Relaxed crystal structures

Sr2Pd3O8 (R-3m), relaxed in HSE06:
{"group": "R-3m", "cell": {"a": 6.169, "c": 16.299}, "sites": [["Sr", "6c", 0, 0, 0.3543], ["Pd", "9d", 0.5, 0, 0.5], ["O", "6c", 0, 0, 0.1075], ["O", "18h", 0.1477, 0.8523, 0.2317]]}

Mg2Pt3O8 (P63mc), relaxed in HSE06:
{"group": "P6_3mc", "cell": {"a": 6.104, "c": 9.113}, "sites": [["Pt", "6c", 0.1652, 0.8348, 0.25], ["Mg", "2b", "1/3", "2/3", 0.9142], ["Mg", "2b", "1/3", "2/3", 0.5339], ["O", "2a", 0, 0, 0.3539], ["O", "2b", "1/3", "2/3", 0.1422], ["O", "6c", 0.484, 0.516, 0.3726], ["O", "6c", 0.1604, 0.8396, 0.6408]]}

Ba2Pt3O8 (R-3m), relaxed in HSE06:
{"group": "R-3m", "cell": {"a": 6.34, "c": 17.209}, "sites": [["Ba", "6c", 0, 0, 0.3574], ["Pt", "9d", 0.5, 0, 0.5], ["O", "6c", 0, 0, 0.1127], ["O", "18h", 0.1455, 0.8545, 0.2272]]}

Mg2W3O8 (P63mc), relaxed in HSE06:
{"group": "P6_3mc", "cell": {"a": 5.757, "c": 9.966}, "sites": [["W", "6c", 0.1457, 0.8543, 0.25], ["Mg", "2b", "1/3", "2/3", 0.9461], ["Mg", "2b", "1/3", "2/3", 0.5131], ["O", "2a", 0, 0, 0.3928], ["O", "2b", "1/3", "2/3", 0.1445], ["O", "6c", 0.4872, 0.5128, 0.3654], ["O", "6c", 0.1675, 0.8325, 0.6332]]}

Zn2Pt3O8 (P4332), relaxed in HSE06:
{"group": "P4_332", "cell": {"a": 8.484}, "sites": [["Zn", "8c", 0.0037, 0.0037, 0.0037], ["Pt", "12d", 0.125, 0.3715, 0.8785], ["O", "8c", 0.3882, 0.3882, 0.3882], ["O", "24e", 0.1105, 0.1284, 0.3897]]}

Ca2Mn3O8 (R-3m), relaxed in HSE06:
{"group": "R-3m", "cell": {"a": 5.786, "c": 15.503}, "sites": [["Ca", "6c", 0, 0, 0.3511], ["Mn", "9d", 0.5, 0, 0.5], ["O", "6c", 0, 0, 0.1038], ["O", "18h", 0.15, 0.85, 0.2324]]}

Mg2Mn3O8 (R-3m), relaxed in HSE06:
{"group": "R-3m", "cell": {"a": 5.624, "c": 14.306}, "sites": [["Mg", "6c", 0, 0, 0.3511], ["Mn", "9d", 0.5, 0, 0.5], ["O", "6c", 0, 0, 0.0995], ["O", "18h", 0.1535, 0.8465, 0.2406]]}
